Relaxed structures from a DFT study of Er on C's site in SiC (P63mc)

They can include metastable forms and reference structures, such as a clean host or a free molecule. Learned potentials proposed many of the starting structures, and made any amorphous part.

A periodic cell (C47ErSi48, charge -1), relaxed in r2SCAN:
96
Lattice="0 0 10.0772 9.2335 5.3309 0 0 10.6619 0" pbc="T T T"
Si 3.083 5.345 0.013
Si 6.149 10.675 0.011
C 4.546 2.629 1.841
C 6.108 5.37 1.815
C 4.696 7.963 1.835
C 3.109 10.708 1.816
C 1.535 2.695 1.877
C 3.07 5.333 1.891
C 1.546 7.909 1.863
C 7.697 8.02 1.873
C 9.23 10.635 1.879
C 6.149 10.663 1.887
C 7.693 13.248 1.863
Er 0.014 9.749 2.101
Si 3.033 1.772 2.485
Si 1.545 4.447 2.506
Si 4.589 4.403 2.508
Si 0.001 7.024 2.536
Si 3.143 7.121 2.538
Si 6.198 7.1 2.482
Si 9.231 7.097 2.536
Si 4.634 9.73 2.511
Si 7.677 9.773 2.505
Si 6.09 12.454 2.539
Si 6.873 4.014 2.807
Si 2.375 9.336 2.816
C 3.063 1.785 4.395
C 7.684 4.439 4.424
C 1.534 4.465 4.402
C 4.585 4.454 4.42
C -0.001 7.112 4.426
C 3.087 7.094 4.442
C 6.17 7.113 4.394
C 1.548 9.77 4.421
C 4.649 9.788 4.423
C 7.694 9.795 4.401
C 6.145 12.426 4.44
C 0 1.86 4.464
Si 0 0.066 4.983
Si 1.535 2.703 5.031
Si 4.605 2.674 5.031
Si -0.001 5.328 5.037
Si 4.63 8.005 5.03
Si 7.699 8.032 5.03
Si 3.063 5.333 5.055
Si 6.125 5.353 5.05
Si 1.545 7.979 5.075
Si 3.11 10.688 5.051
Si 6.17 10.666 5.055
Si 7.687 13.312 5.075
C 0.001 0.015 6.885
C 1.549 2.702 6.906
C 4.612 2.678 6.921
C 0 5.344 6.925
C 3.069 5.343 6.935
C 6.14 5.341 6.914
C 1.54 8.003 6.945
C 4.624 8.01 6.921
C 7.686 8.032 6.905
C 3.094 10.672 6.914
C 6.167 10.675 6.935
C 7.697 13.335 6.946
Si 1.559 0.927 7.495
Si 0.001 3.566 7.547
Si 7.677 6.256 7.495
Si 3.079 3.574 7.561
Si 6.15 3.565 7.553
Si 1.538 6.224 7.568
Si 4.605 6.234 7.553
Si 0.002 8.909 7.556
Si 3.087 8.896 7.553
Si 6.159 8.905 7.56
Si 4.631 11.565 7.553
Si 7.699 11.555 7.569
C 1.592 0.956 9.348
C 7.643 6.285 9.35
C 0.001 3.568 9.44
C 3.08 3.584 9.443
C 6.152 3.564 9.445
C 4.609 6.232 9.431
C 3.086 8.897 9.445
C 6.158 8.914 9.44
C 4.626 11.562 9.429
C 1.536 6.224 9.452
C 0.004 8.916 9.453
C 7.699 11.555 9.452
Si 0 0.167 9.887
Si 6.157 5.353 10.041
Si 3.075 10.688 10.042
Si 1.548 2.691 10.072
Si 4.594 2.667 10.066
Si 1.552 7.997 10.056
Si 4.642 8 10.064
Si 7.686 8.022 10.07
Si 9.232 10.668 10.075
Si 7.686 13.329 10.055

A periodic cell (C47ErSi48, charge +1), relaxed in r2SCAN:
96
Lattice="0 0 10.0772 9.2335 5.3309 0 0 10.6619 0" pbc="T T T"
Si 1.546 2.695 0.029
Si 0.016 5.344 0.03
Si 3.077 5.34 0.032
Si 1.562 8 0.034
Si 4.625 8.009 0.03
Si 3.083 10.655 0.035
Si 6.16 10.668 0.029
Si 4.612 13.318 0.022
Si 7.679 13.339 0.005
Er 8.662 5.274 1.157
C 1.607 2.728 1.909
C 0.013 5.327 1.907
C 3.111 5.334 1.904
C 6.165 5.305 1.908
C 1.586 7.925 1.911
C 4.644 7.993 1.908
C 7.72 7.967 1.889
C 6.179 10.639 1.902
C 3.113 10.66 1.91
C 4.642 13.312 1.903
C 7.705 13.336 1.913
Si 4.612 4.425 2.517
Si 1.572 4.474 2.53
Si 0.027 7.102 2.541
Si 3.11 7.09 2.531
Si 6.174 7.102 2.543
Si 1.523 9.748 2.521
Si 7.715 9.75 2.515
Si 4.632 9.771 2.527
Si 3.098 12.432 2.53
Si 6.166 12.407 2.52
Si 0.109 1.857 2.65
Si 7.445 14.929 2.909
C 4.602 4.434 4.416
C 1.544 4.458 4.423
C 3.093 7.103 4.424
C 6.168 7.097 4.436
C 4.627 9.766 4.42
C 7.698 9.779 4.409
C 3.079 12.436 4.427
C 6.153 12.426 4.421
C 9.231 12.444 4.438
C 0.014 1.813 4.528
C 1.548 9.765 4.459
C 7.634 15.065 4.694
Si 0.003 5.33 5.045
Si 3.078 5.335 5.05
Si 1.559 7.99 5.033
Si 4.622 7.997 5.047
Si 7.695 8.026 5.046
Si 0.012 10.663 5.019
Si 3.093 10.652 5.026
Si 6.159 10.653 5.044
Si 4.617 13.321 5.045
Si 1.564 2.698 5.057
Si 6.087 5.336 5.104
Si 7.678 13.26 5.119
C 1.57 2.718 6.93
C 0.004 5.33 6.94
C 3.083 5.339 6.942
C 1.568 7.972 6.918
C 4.616 8.004 6.941
C 7.684 8.045 6.916
C 3.127 10.656 6.914
C 6.166 10.664 6.939
C 4.624 13.329 6.935
C 6.095 5.334 6.952
C 0.017 10.669 7.045
C 7.679 13.279 6.973
Si 1.701 0.984 7.493
Si 7.565 6.303 7.466
Si 0.014 8.741 7.51
Si 6.148 3.549 7.573
Si 0.009 3.566 7.572
Si 3.109 3.58 7.586
Si 1.547 6.204 7.578
Si 4.587 6.243 7.595
Si 3.087 8.887 7.575
Si 6.142 8.903 7.576
Si 7.7 11.516 7.604
Si 4.647 11.557 7.578
Si 0.048 0.048 8.957
C 7.638 6.265 9.318
C 1.592 0.933 9.407
C 0.019 8.879 9.403
C 0.01 3.566 9.464
C 3.09 3.567 9.473
C 6.145 3.551 9.454
C 1.547 6.228 9.466
C 4.607 6.236 9.481
C 3.084 8.892 9.469
C 6.159 8.898 9.466
C 4.622 11.549 9.469
C 7.707 11.557 9.492
Si 6.115 5.316 10.058
Si 7.7 8.026 10.069

A periodic cell (C47ErSi48, charge +1, atomic moments summing to 1.2 μB), relaxed in r2SCAN:
96
Lattice="0 0 10.0772 9.2335 5.3309 0 0 10.6619 0" pbc="T T T"
C 1.531 7.91 1.831
C 7.613 8.038 1.831
C 1.58 2.7 1.885
C 4.63 2.675 1.872
C 3.08 5.307 1.872
C 6.12 5.323 1.864
C 4.647 7.963 1.854
C 3.133 10.679 1.885
C 6.136 10.679 1.873
C 9.222 10.707 1.854
C 7.668 13.301 1.864
Er 0.765 11.092 2.256
Si 3.15 1.818 2.546
Si 4.604 4.435 2.509
Si 7.631 4.407 2.476
Si 1.528 4.496 2.527
Si 3.118 7.046 2.499
Si 6.157 7.082 2.499
Si 4.661 9.74 2.527
Si 7.662 9.84 2.5
Si 6.141 12.434 2.509
Si 9.211 12.455 2.5
Si 9.16 8.023 2.8
Si 2.297 9.253 2.803
C 3.069 1.772 4.427
C 1.534 4.446 4.427
C 4.598 4.43 4.4
C 7.651 4.418 4.411
C 3.071 7.079 4.407
C 6.147 7.094 4.397
C 9.228 7.121 4.416
C 1.547 9.762 4.418
C 4.617 9.768 4.427
C 7.665 9.783 4.407
C 6.134 12.43 4.4
C 9.215 12.439 4.397
Si 4.617 2.667 5.044
Si 6.13 5.316 5.022
Si 9.182 5.301 5.019
Si 4.608 7.981 5.034
Si 9.216 10.662 5.034
Si 7.668 13.313 5.023
Si 1.553 2.677 5.082
Si 3.076 5.313 5.054
Si 1.521 7.947 5.06
Si 7.644 8.006 5.059
Si 3.094 10.67 5.082
Si 6.138 10.67 5.053
C 4.601 2.657 6.924
C 3.064 5.313 6.931
C 6.128 5.318 6.902
C 9.213 5.32 6.899
C 1.528 7.978 6.922
C 4.599 7.984 6.918
C 7.673 7.998 6.921
C 3.062 10.655 6.95
C 6.133 10.66 6.931
C 9.213 10.654 6.918
C 7.669 13.31 6.902
C 1.525 2.655 6.95
Si 6.142 3.546 7.545
Si 4.598 6.207 7.55
Si 7.653 6.215 7.515
Si 7.675 11.541 7.55
Si 9.208 14.182 7.515
Si 1.513 0.874 7.559
Si 3.07 3.544 7.565
Si 1.524 6.197 7.552
Si 3.066 8.869 7.554
Si 6.129 8.884 7.552
Si 9.214 8.883 7.555
Si 4.604 11.549 7.565
C 6.138 3.544 9.438
C 1.525 6.202 9.434
C 4.585 6.205 9.435
C 7.623 6.225 9.389
C 3.063 8.87 9.448
C 6.132 8.883 9.435
C 9.214 8.88 9.449
C 7.667 11.531 9.436
C 9.201 14.152 9.389
C 1.494 0.862 9.482
C 3.062 3.538 9.452
C 4.595 11.546 9.452
Si 9.099 5.254 9.928
Si 1.52 7.977 10.044
Si 7.667 7.992 10.044
Si 1.515 2.669 10.06
Si 4.602 2.658 10.065
Si 3.058 5.319 10.067
Si 6.114 5.322 10.058
Si 4.611 7.975 10.059
Si 3.069 10.64 10.059
Si 6.135 10.653 10.067
Si 9.212 10.669 10.06
Si 7.665 13.297 10.058

A periodic cell (C47ErSi48, charge +3), relaxed in r2SCAN:
96
Lattice="0 0 10.0772 9.2335 5.3309 0 0 10.6619 0" pbc="T T T"
Si 1.542 2.687 0.018
Si 4.607 2.66 0.017
Si 0.01 5.339 0.024
Si 3.067 5.343 0.023
Si 4.628 8.001 0.023
Si 6.16 10.646 0.023
Si 3.097 10.654 0.018
Er 8.739 15.706 1.064
C 1.597 2.705 1.91
C 4.637 2.677 1.897
C 0.017 5.348 1.905
C 6.165 5.315 1.902
C 3.069 5.373 1.899
C 7.76 7.901 1.892
C 4.64 8.003 1.904
C 1.488 8.103 1.894
C 6.185 10.631 1.899
C 3.137 10.693 1.91
C 7.685 13.34 1.902
Si 3.123 1.804 2.541
Si 1.557 4.482 2.54
Si 4.595 4.451 2.526
Si 3.087 7.149 2.534
Si 4.659 9.769 2.54
Si 7.736 9.759 2.534
Si 6.152 12.415 2.526
Si 6.169 7.093 2.55
Si 9.226 12.457 2.551
Si 0.142 1.842 2.664
Si 1.666 9.861 2.669
Si 7.416 14.941 2.896
C 3.088 1.783 4.431
C 4.601 4.446 4.421
C 1.541 4.455 4.425
C 3.08 7.118 4.416
C 6.162 7.097 4.438
C 4.628 9.769 4.425
C 7.705 9.77 4.416
C 6.151 12.424 4.421
C 9.227 12.449 4.439
C 0.02 1.787 4.508
C 1.558 9.785 4.511
C 7.636 4.408 4.668
Si 3.072 5.342 5.049
Si 1.552 7.98 5.048
Si 7.688 8.016 5.047
Si 6.162 10.651 5.049
Si 0.001 0.001 5.07
Si 1.575 2.697 5.061
Si 4.622 2.668 5.052
Si 0.005 5.329 5.053
Si 6.086 5.341 5.109
Si 4.618 8.001 5.053
Si 3.123 10.677 5.062
Si 7.669 13.261 5.109
C 1.566 2.712 6.931
C 4.622 2.668 6.94
C 0.004 5.328 6.942
C 3.078 5.34 6.94
C 1.568 7.973 6.92
C 4.617 8.001 6.942
C 7.689 8.033 6.919
C 3.132 10.662 6.931
C 6.164 10.657 6.94
C 0.009 0.005 7.028
C 6.096 5.333 6.958
C 7.667 13.274 6.959
Si 1.711 0.988 7.494
Si 7.551 6.304 7.482
Si 0.001 8.717 7.483
Si 6.143 3.546 7.57
Si 0.01 3.565 7.571
Si 3.106 3.583 7.582
Si 1.545 6.202 7.576
Si 4.581 6.24 7.589
Si 3.093 8.887 7.571
Si 6.144 8.899 7.575
Si 7.695 11.508 7.589
Si 4.656 11.559 7.582
Si 0.052 0.03 8.9
C 1.575 0.909 9.42
C 7.663 6.235 9.351
C 9.231 14.181 9.351
C 6.144 3.547 9.454
C 0.012 3.56 9.465
C 3.083 3.564 9.473
C 1.538 6.234 9.472
C 4.603 6.231 9.477
C 3.089 8.892 9.465
C 6.168 8.877 9.47
C 4.628 11.549 9.474
C 7.697 11.531 9.478
Si 6.104 5.311 10.053
Si 1.557 8.012 10.066
Si 7.718 8.005 10.066
Si 7.651 13.291 10.053

A periodic cell (C47ErSi48, charge +3, atomic moments summing to 1.3 μB), relaxed in r2SCAN:
96
Lattice="0 0 10.0772 9.2335 5.3309 0 0 10.6619 0" pbc="T T T"
Si 1.549 2.69 0.019
Si 4.605 2.658 0.008
Si 0.017 5.338 0.023
Si 3.072 5.342 0.016
Si 1.573 8.005 0.015
Si 4.631 8.008 0.022
Si 7.719 8.022 0.013
Si 3.103 10.658 0.019
Si 6.162 10.651 0.016
Er 8.598 4.981 1.29
C 1.586 2.707 1.902
C 0.011 5.345 1.902
C 6.154 5.338 1.882
C 3.074 5.356 1.893
C 1.548 8.014 1.905
C 4.636 7.998 1.902
C 7.717 7.99 1.904
C 6.175 10.644 1.892
C 3.135 10.68 1.902
C 4.617 13.326 1.885
C 7.702 13.324 1.882
Si 3.095 1.786 2.534
Si 4.559 4.438 2.526
Si 1.552 4.475 2.533
Si 3.097 7.12 2.534
Si 4.65 9.768 2.533
Si 7.716 9.782 2.533
Si 6.125 12.39 2.526
Si 0.082 1.863 2.618
Si 0.022 7.112 2.55
Si 6.171 7.124 2.55
Si 1.649 9.797 2.613
Si 6.984 14.693 2.942
C 3.09 1.784 4.425
C 1.552 4.46 4.419
C 4.617 4.452 4.426
C 0.012 7.119 4.437
C 3.095 7.118 4.42
C 6.172 7.112 4.437
C 4.639 9.776 4.419
C 7.712 9.783 4.42
C 6.164 12.434 4.426
C 0.023 1.807 4.496
C 1.575 9.777 4.494
C 7.683 4.436 4.56
Si 0.033 0.018 5.029
Si 1.574 2.702 5.05
Si 1.568 7.988 5.05
Si 7.702 8.026 5.05
Si 3.126 10.673 5.049
Si 4.622 2.668 5.052
Si 0.016 5.333 5.051
Si 3.077 5.351 5.053
Si 6.114 5.367 5.105
Si 4.626 8.009 5.051
Si 6.173 10.651 5.052
Si 7.706 13.273 5.105
C 1.57 2.715 6.924
C 4.629 2.672 6.938
C 0.015 5.334 6.939
C 3.088 5.344 6.939
C 1.572 7.981 6.929
C 4.627 8.007 6.939
C 7.698 8.033 6.929
C 3.136 10.664 6.923
C 6.173 10.664 6.939
C 0.018 0.01 7.041
C 6.124 5.338 6.957
C 7.685 13.296 6.957
Si 1.71 0.987 7.489
Si 7.587 6.3 7.499
Si 0.016 8.751 7.501
Si 0.018 3.57 7.572
Si 3.108 3.585 7.575
Si 6.151 3.55 7.564
Si 1.553 6.208 7.576
Si 4.593 6.246 7.578
Si 3.101 8.892 7.572
Si 6.153 8.902 7.576
Si 7.706 11.516 7.578
Si 4.659 11.56 7.575
Si 0.076 0.043 8.97
C 1.597 0.922 9.416
C 7.695 6.226 9.409
C 0.007 8.883 9.412
C 0.017 3.56 9.464
C 3.087 3.569 9.465
C 6.15 3.551 9.451
C 1.543 6.235 9.467
C 4.607 6.239 9.466
C 3.091 8.896 9.464
C 6.172 8.88 9.466
C 7.706 11.533 9.467
C 4.634 11.55 9.464
Si 6.1 5.319 10.035
Si 7.658 13.288 10.037

A periodic cell (C47ErSi48, atomic moments summing to 0.5 μB), relaxed in r2SCAN:
96
Lattice="0 0 10.0772 9.2335 5.3309 0 0 10.6619 0" pbc="T T T"
C 1.532 7.915 1.827
C 7.618 8.035 1.826
C 1.585 2.717 1.878
C 4.627 2.672 1.879
C 3.083 5.313 1.878
C 6.136 5.317 1.878
C 4.656 7.963 1.855
C 3.149 10.676 1.879
C 6.143 10.678 1.879
C 9.226 10.714 1.856
C 7.672 13.317 1.879
Er 0.767 11.1 2.106
Si 4.615 4.438 2.511
Si 7.703 4.448 2.544
Si 1.527 4.497 2.528
Si 3.118 7.059 2.499
Si 6.166 7.072 2.499
Si 4.661 9.738 2.528
Si 7.673 9.833 2.499
Si 6.149 12.442 2.511
Si 9.207 12.467 2.5
Si 3.139 1.812 2.551
Si 9.166 8.007 2.8
Si 2.289 9.265 2.803
C 3.067 1.772 4.432
C 1.528 4.446 4.429
C 4.588 4.427 4.404
C 3.068 7.075 4.408
C 6.145 7.086 4.4
C 9.222 7.115 4.415
C 1.539 9.76 4.415
C 4.614 9.763 4.429
C 7.661 9.782 4.407
C 6.127 12.423 4.404
C 9.208 12.441 4.401
C 7.61 4.394 4.469
Si 4.613 2.664 5.046
Si 6.117 5.303 5.04
Si 9.165 5.291 4.982
Si 4.607 7.976 5.033
Si 9.211 10.663 5.033
Si 7.651 13.308 5.04
Si 1.544 2.67 5.078
Si 3.071 5.311 5.054
Si 1.518 7.95 5.055
Si 7.644 8.003 5.054
Si 3.084 10.665 5.078
Si 6.134 10.667 5.054
C 1.524 2.656 6.946
C 4.6 2.657 6.928
C 3.062 5.313 6.934
C 6.115 5.318 6.913
C 9.212 5.319 6.884
C 1.531 7.975 6.915
C 4.599 7.982 6.92
C 7.672 8.001 6.915
C 3.062 10.654 6.946
C 6.132 10.658 6.934
C 9.211 10.654 6.92
C 7.663 13.299 6.913
Si 7.65 6.214 7.503
Si 9.205 14.18 7.503
Si 1.51 0.872 7.557
Si 3.068 3.543 7.567
Si 6.141 3.546 7.553
Si 1.523 6.199 7.553
Si 4.597 6.207 7.561
Si 3.064 8.87 7.552
Si 6.13 8.882 7.553
Si 9.214 8.881 7.552
Si 4.602 11.548 7.567
Si 7.674 11.54 7.561
C 6.14 3.546 9.447
C 1.527 6.203 9.435
C 4.588 6.205 9.445
C 7.613 6.231 9.362
C 3.066 8.871 9.445
C 6.134 8.885 9.435
C 9.215 8.882 9.445
C 7.668 11.533 9.446
C 9.202 14.141 9.363
C 1.507 0.87 9.464
C 3.068 3.545 9.453
C 4.603 11.548 9.453
Si 9.087 5.248 9.913
Si 1.515 7.983 10.039
Si 7.67 7.984 10.039
Si 1.522 2.672 10.053
Si 4.605 2.66 10.074
Si 3.06 5.323 10.076
Si 6.126 5.324 10.073
Si 4.614 7.976 10.064
Si 3.075 10.645 10.053
Si 6.139 10.653 10.076
Si 9.214 10.671 10.064
Si 7.673 13.306 10.074

A periodic cell (C47ErSi48, charge +2, atomic moments summing to 0.7 μB), relaxed in r2SCAN:
96
Lattice="0 0 10.0772 9.2335 5.3309 0 0 10.6619 0" pbc="T T T"
Si 1.54 2.686 0.021
Si 4.607 2.66 0.018
Si 0.01 5.338 0.025
Si 3.071 5.338 0.025
Si 1.563 7.999 0.005
Si 4.625 8.004 0.025
Si 7.707 8.019 -0.001
Si 3.093 10.655 0.022
Si 6.157 10.655 0.025
Er 8.739 5.069 1.101
C 1.587 2.71 1.906
C 4.63 2.673 1.897
C 0.011 5.343 1.903
C 6.162 5.322 1.904
C 3.082 5.354 1.899
C 1.538 8.015 1.899
C 4.633 8.001 1.903
C 7.714 7.979 1.896
C 3.135 10.681 1.905
C 6.176 10.653 1.899
C 7.692 13.339 1.905
Si 3.102 1.791 2.532
Si 4.597 4.445 2.523
Si 1.555 4.473 2.532
Si 0.009 7.117 2.544
Si 3.089 7.122 2.527
Si 6.167 7.111 2.544
Si 4.648 9.774 2.531
Si 7.713 9.775 2.526
Si 6.148 12.421 2.524
Si 0.084 1.841 2.622
Si 1.624 9.81 2.613
Si 7.415 14.942 2.899
C 3.081 1.78 4.426
C 4.6 4.443 4.421
C 1.539 4.456 4.421
C 3.083 7.111 4.416
C 6.16 7.099 4.436
C 4.626 9.768 4.421
C 7.698 9.778 4.415
C 6.147 12.426 4.421
C 9.227 12.448 4.437
C 0.01 1.796 4.499
C 1.557 9.774 4.495
C 7.633 4.408 4.671
Si 0.005 0.003 5.044
Si 1.561 2.694 5.048
Si 4.615 2.666 5.048
Si 0.001 5.33 5.048
Si 3.07 5.34 5.047
Si 1.555 7.983 5.041
Si 4.616 8 5.048
Si 7.69 8.02 5.041
Si 3.11 10.668 5.046
Si 6.158 10.652 5.046
Si 6.086 5.342 5.107
Si 7.67 13.263 5.109
C 1.563 2.712 6.924
C 4.621 2.669 6.937
C 0.002 5.328 6.939
C 3.078 5.339 6.938
C 1.567 7.97 6.917
C 4.614 8.002 6.939
C 7.684 8.037 6.915
C 3.127 10.662 6.923
C 6.161 10.66 6.938
C 0.009 0.006 7.033
C 6.098 5.336 6.958
C 7.67 13.277 6.96
Si 1.705 0.986 7.491
Si 7.557 6.306 7.483
Si 0.006 8.725 7.487
Si 6.144 3.548 7.571
Si 0.007 3.564 7.569
Si 3.102 3.581 7.579
Si 1.544 6.2 7.574
Si 4.582 6.24 7.589
Si 3.088 8.887 7.57
Si 6.141 8.901 7.573
Si 7.694 11.511 7.59
Si 4.651 11.559 7.578
Si 0.053 0.034 8.926
C 7.66 6.25 9.348
C 1.584 0.917 9.411
C 0.008 8.849 9.358
C 6.145 3.549 9.455
C 0.009 3.561 9.462
C 3.083 3.564 9.469
C 1.541 6.226 9.466
C 4.604 6.232 9.477
C 3.086 8.891 9.463
C 6.161 8.886 9.465
C 7.698 11.537 9.478
C 4.625 11.551 9.469
Si 6.112 5.317 10.057
Si 7.662 13.303 10.06

A periodic cell (C47ErSi48, charge +5), relaxed in r2SCAN:
96
Lattice="0 0 10.0772 9.2335 5.3309 0 0 10.6619 0" pbc="T T T"
Si 1.549 2.69 0.01
Si 0.015 5.337 0.014
Si 1.562 8.021 0
Si 4.63 8.007 0.014
Si 7.727 8.004 -0.001
Si 3.104 10.658 0.01
Er 8.528 4.927 1.286
C 1.603 2.704 1.901
C 4.636 2.676 1.888
C 6.147 5.303 1.896
C 0.008 5.351 1.899
C 3.038 5.391 1.878
C 7.758 7.892 1.898
C 4.638 7.993 1.898
C 1.481 8.103 1.899
C 6.186 10.595 1.877
C 3.142 10.699 1.901
C 7.665 13.334 1.896
Si 3.113 1.798 2.549
Si 1.541 4.483 2.536
Si 4.503 4.463 2.499
Si 3.083 7.16 2.539
Si 4.653 9.755 2.536
Si 7.743 9.75 2.539
Si 6.116 12.33 2.499
Si 6.163 7.098 2.564
Si 9.229 12.45 2.564
Si 0.145 1.869 2.659
Si 1.692 9.852 2.659
Si 6.869 3.965 3.001
C 3.1 1.79 4.432
C 4.662 4.442 4.397
C 1.567 4.461 4.417
C 0.02 7.118 4.441
C 3.098 7.131 4.418
C 6.175 7.121 4.441
C 4.647 9.789 4.417
C 7.725 9.779 4.418
C 6.178 12.477 4.397
C 0.036 1.801 4.505
C 7.687 4.438 4.53
C 1.577 9.792 4.505
Si 3.087 5.362 5.043
Si 6.187 10.654 5.043
Si 0.033 0.019 5.05
Si 1.59 2.708 5.066
Si 4.622 2.669 5.062
Si 0.029 5.33 5.057
Si 6.129 5.391 5.114
Si 1.569 7.991 5.06
Si 4.631 8.021 5.057
Si 7.705 8.025 5.06
Si 3.14 10.685 5.066
Si 7.734 13.274 5.114
C 1.575 2.717 6.931
C 4.632 2.674 6.937
C 0.02 5.333 6.939
C 3.097 5.345 6.927
C 1.572 7.988 6.935
C 4.628 8.012 6.939
C 7.704 8.029 6.935
C 3.141 10.667 6.93
C 6.178 10.67 6.926
C 0.017 0.01 7.042
C 6.126 5.336 6.956
C 7.684 13.298 6.956
Si 1.714 0.989 7.491
Si 7.586 6.296 7.501
Si 0.013 8.751 7.502
Si 0.022 3.57 7.574
Si 3.112 3.588 7.573
Si 6.15 3.55 7.558
Si 1.555 6.212 7.569
Si 4.594 6.251 7.57
Si 3.103 8.896 7.574
Si 6.157 8.902 7.568
Si 7.711 11.514 7.571
Si 4.664 11.562 7.573
Si 0.077 0.044 8.968
C 1.592 0.919 9.42
C 6.144 3.547 9.446
C 7.692 6.204 9.428
C 9.219 14.221 9.429
C 0.018 3.558 9.467
C 3.086 3.571 9.467
C 1.535 6.246 9.464
C 4.599 6.24 9.46
C 3.09 8.898 9.466
C 6.177 8.867 9.464
C 4.636 11.548 9.466
C 7.703 11.525 9.461
Si 6.075 5.307 10.02
Si 7.634 13.27 10.021
Si 4.604 2.658 10.07
Si 3.059 5.351 10.073
Si 6.164 10.635 10.073

A periodic cell (C47ErSi48, charge +4, atomic moments summing to 0.6 μB), relaxed in r2SCAN:
96
Lattice="0 0 10.0772 9.2335 5.3309 0 0 10.6619 0" pbc="T T T"
Si 1.55 2.691 0.013
Si 4.604 2.658 0.004
Si 0.015 5.338 0.019
Si 3.064 5.348 0.011
Si 1.563 8.02 -0.001
Si 4.63 8.006 0.019
Si 7.727 8.005 -0.001
Si 6.163 10.641 0.011
Si 3.105 10.659 0.012
Er 8.557 15.601 1.246
C 1.599 2.704 1.903
C 4.626 2.671 1.883
C 0.014 5.349 1.901
C 6.152 5.328 1.874
C 3.057 5.379 1.89
C 7.759 7.906 1.899
C 4.64 8 1.901
C 1.494 8.099 1.9
C 6.185 10.618 1.889
C 3.141 10.696 1.903
C 7.69 13.325 1.874
Si 3.117 1.801 2.542
Si 4.552 4.45 2.522
Si 1.551 4.485 2.539
Si 3.091 7.149 2.54
Si 4.659 9.763 2.539
Si 7.737 9.763 2.54
Si 6.129 12.379 2.523
Si 0.002 7.121 2.556
Si 6.168 7.103 2.555
Si 0.142 1.873 2.66
Si 1.695 9.847 2.662
Si 6.979 4.029 2.946
C 3.096 1.788 4.429
C 1.553 4.46 4.421
C 4.618 4.455 4.421
C 0.01 7.119 4.438
C 3.089 7.126 4.42
C 6.17 7.112 4.437
C 4.639 9.777 4.421
C 7.716 9.774 4.42
C 6.167 12.434 4.421
C 0.032 1.799 4.505
C 1.574 9.79 4.505
C 7.683 4.435 4.561
Si 0.026 0.015 5.052
Si 1.587 2.706 5.062
Si 4.627 2.671 5.053
Si 0.018 5.33 5.054
Si 3.077 5.354 5.052
Si 6.112 5.368 5.105
Si 1.562 7.987 5.055
Si 4.625 8.011 5.054
Si 7.698 8.021 5.055
Si 6.175 10.649 5.052
Si 3.137 10.683 5.062
Si 7.705 13.271 5.106
C 1.572 2.716 6.929
C 4.628 2.672 6.937
C 0.015 5.333 6.939
C 3.085 5.347 6.938
C 1.569 7.984 6.931
C 4.626 8.008 6.939
C 7.7 8.028 6.931
C 3.138 10.665 6.929
C 6.173 10.66 6.938
C 0.016 0.009 7.036
C 6.118 5.336 6.955
C 7.68 13.292 6.955
Si 1.713 0.989 7.49
Si 7.58 6.295 7.494
Si 0.008 8.747 7.494
Si 6.148 3.549 7.558
Si 0.018 3.569 7.572
Si 3.11 3.588 7.576
Si 1.55 6.21 7.575
Si 4.589 6.247 7.574
Si 3.101 8.893 7.571
Si 6.154 8.899 7.574
Si 7.705 11.511 7.574
Si 4.663 11.561 7.575
Si 0.074 0.043 8.954
C 1.592 0.919 9.419
C 6.146 3.548 9.445
C 7.691 6.213 9.405
C 9.226 14.216 9.404
C 0.018 3.559 9.465
C 3.086 3.571 9.467
C 1.537 6.244 9.47
C 4.599 6.241 9.463
C 3.091 8.898 9.465
C 6.176 8.87 9.469
C 4.636 11.548 9.467
C 7.704 11.524 9.463
Si 6.083 5.314 10.022
Si 7.643 13.273 10.022

A periodic cell (C47ErSi48, charge -1), relaxed in r2SCAN:
96
Lattice="0 0 10.0772 9.2335 5.3309 0 0 10.6619 0" pbc="T T T"
Si 4.627 2.676 0.017
Si 0.003 5.335 0.008
Si 3.088 5.345 0.02
Si 1.543 7.993 0.004
Si 4.614 8.01 0.009
Si 6.157 10.672 0.012
Si 7.697 13.328 0.005
Si 9.216 7.159 1.567
C 0.01 10.611 1.844
C 1.599 2.707 1.902
C 4.625 2.672 1.902
C 0 5.322 1.894
C 3.089 5.347 1.904
C 6.155 5.339 1.887
C 1.54 7.978 1.891
C 4.609 8.007 1.894
C 7.617 8.034 1.879
C 3.093 10.665 1.884
C 6.158 10.672 1.898
C 7.693 13.317 1.892
Si 4.617 4.449 2.531
Si 1.55 4.469 2.546
Si 3.084 7.115 2.543
Si 6.129 7.114 2.542
Si 1.575 9.738 2.488
Si 4.627 9.779 2.526
Si 7.689 9.781 2.543
Si 3.093 12.441 2.533
Si 6.154 12.442 2.539
Si 9.229 12.427 2.524
Si 7.681 15.089 2.494
Er 0.275 1.105 3.942
C 3.072 1.784 4.424
C 4.62 4.451 4.42
C 7.674 4.485 4.381
C 1.583 4.571 4.428
C 3.083 7.142 4.431
C 6.089 7.125 4.422
C 1.585 9.745 4.394
C 4.623 9.797 4.418
C 7.688 9.797 4.426
C 9.221 12.416 4.396
C 6.149 12.454 4.428
Si 4.611 2.681 5.048
Si 6.148 5.363 5.037
Si 4.604 8.024 5.046
Si 3.098 10.671 5.049
Si 6.164 10.68 5.044
Si 9.227 10.673 5.04
Si 3.112 5.387 5.052
Si 1.514 7.958 5.082
Si 7.684 7.996 5.075
Si 7.713 13.315 5.074
Si 1.619 2.865 5.16
Si 9.228 15.129 5.43
C 4.62 2.674 6.935
C 0.004 5.346 6.926
C 3.1 5.343 6.939
C 6.16 5.335 6.917
C 4.62 8.012 6.931
C 3.082 10.666 6.923
C 6.153 10.671 6.93
C 0.012 0.035 7.033
C 1.581 2.723 7.018
C 1.579 7.963 6.976
C 7.676 8.026 6.971
C 7.66 13.303 6.973
Si 7.681 6.245 7.547
Si 1.57 0.922 7.557
Si 3.115 3.584 7.596
Si 6.156 3.555 7.571
Si 1.56 6.206 7.583
Si 4.627 6.24 7.562
Si 0.006 8.832 7.587
Si 3.088 8.883 7.575
Si 6.144 8.905 7.564
Si 9.23 8.907 7.563
Si 7.688 11.544 7.577
Si 4.623 11.562 7.562
C 7.655 6.213 9.414
C 6.126 8.914 9.446
C 9.231 8.929 9.432
C 1.589 11.552 9.424
C 3.117 3.584 9.472
C 6.16 3.563 9.464
C 1.546 6.213 9.473
C 4.62 6.238 9.458
C 0.006 8.861 9.47
C 3.079 8.895 9.466
C 7.698 11.549 9.469
C 4.627 11.566 9.458
Si 0.006 0.028 10.011
Si 1.544 2.678 10.043
Si 7.68 8.007 10.026
Si 6.149 5.34 10.071
Si 3.094 10.671 10.07
